Relaxed structures: GaAs0.5Sb0.5/Al0.0625Ga0.9375As0.4375Sb0.5625 on InP(001)

Each layer is strained to the substrate's lattice, and an alloy is one quasirandom cell.

A superlattice of the two layers (Al2As25Ga46Sb23), relaxed in r2SCAN:
96
Lattice="8.3226 0 0 0 8.3226 0 0 0 35.4023" pbc="T T T"
Ga 4.22 4.172 0.724
Ga 8.264 4.22 0.742
Ga 4.168 8.308 0.801
Ga 8.316 8.274 0.82
Sb 2.078 4.166 2.249
As 6.245 4.164 2.16
As 2.075 8.321 2.198
As 6.245 8.315 2.189
Ga 6.249 2.075 3.578
Ga 6.291 6.24 3.552
Ga 2.077 1.965 3.696
Ga 2.009 6.364 3.677
As 4.197 2.032 5.031
As 8.289 2.048 5.025
As 8.276 6.278 5.033
Sb 4.188 6.266 5.125
Ga 8.314 4.158 6.365
Ga 8.225 0.008 6.469
Ga 4.163 4.017 6.487
Ga 4.274 0.121 6.596
Sb 2.052 0.041 8.022
As 6.287 0.05 8.003
Sb 2.041 4.115 8.01
Sb 6.276 4.129 8.007
Ga 6.247 6.363 9.419
Ga 6.348 1.976 9.537
Ga 2.085 6.236 9.54
Ga 1.96 2.08 9.661
As 8.272 2.042 11.072
Sb 4.196 2.052 11.074
Sb 4.209 6.278 11.07
Sb 8.283 6.268 11.06
Ga 8.199 4.048 12.493
Ga 8.316 0.102 12.595
Ga 4.309 4.162 12.609
Ga 4.163 0.007 12.709
As 2.039 0.049 14.028
As 6.282 0.035 14.035
Sb 2.052 4.135 13.966
As 6.297 4.126 14.07
Ga 1.943 6.329 15.395
Ga 6.369 6.269 15.383
Ga 2.08 2.019 15.524
Ga 6.253 2.05 15.505
Sb 4.151 6.267 16.803
As 4.157 2.049 16.899
As 0.013 2.055 16.906
As 0.004 6.274 16.898
Ga 0.006 4.159 18.246
Ga 0.071 0.01 18.337
Ga 4.157 4.1 18.272
Ga 4.091 0.052 18.359
As 2.084 0 19.807
Sb 6.239 0.004 19.844
Sb 2.081 4.163 19.846
Sb 6.24 4.166 19.849
Al 2.158 1.955 21.306
Ga 2.087 6.352 21.337
Ga 6.168 2.067 21.405
Ga 6.24 6.267 21.433
As 4.139 2.029 22.79
As 0.018 6.307 22.783
As 4.144 6.287 22.775
Sb 0.015 2.046 22.859
Ga 4.144 4.166 24.084
Ga 0.014 4.301 24.199
Ga 4.161 8.308 24.258
Ga 8.319 8.213 24.369
Sb 2.115 4.196 25.714
Sb 6.206 4.197 25.714
As 2.112 8.277 25.704
As 6.206 8.276 25.709
Ga 2.084 1.973 27.114
Ga 6.239 1.958 27.143
Ga 2.181 6.339 27.229
Ga 6.132 6.356 27.255
Sb 0.02 2.019 28.721
Sb 4.144 2.036 28.717
Sb 0.013 6.298 28.731
As 4.139 6.312 28.708
Ga 4.16 4.29 30.108
Ga 8.321 4.158 30.232
Ga 4.074 8.215 30.266
Ga 0.117 8.32 30.391
Sb 2.125 4.189 31.753
Sb 6.197 4.205 31.764
As 2.139 8.274 31.82
Sb 6.213 8.284 31.782
Al 2.227 1.983 33.225
Ga 6.089 2.072 33.279
Ga 2.087 6.302 33.347
Ga 6.246 6.258 33.413
Sb 8.317 2.062 34.659
As 4.149 2.055 34.779
As 0.008 6.27 34.771
As 4.161 6.263 34.77
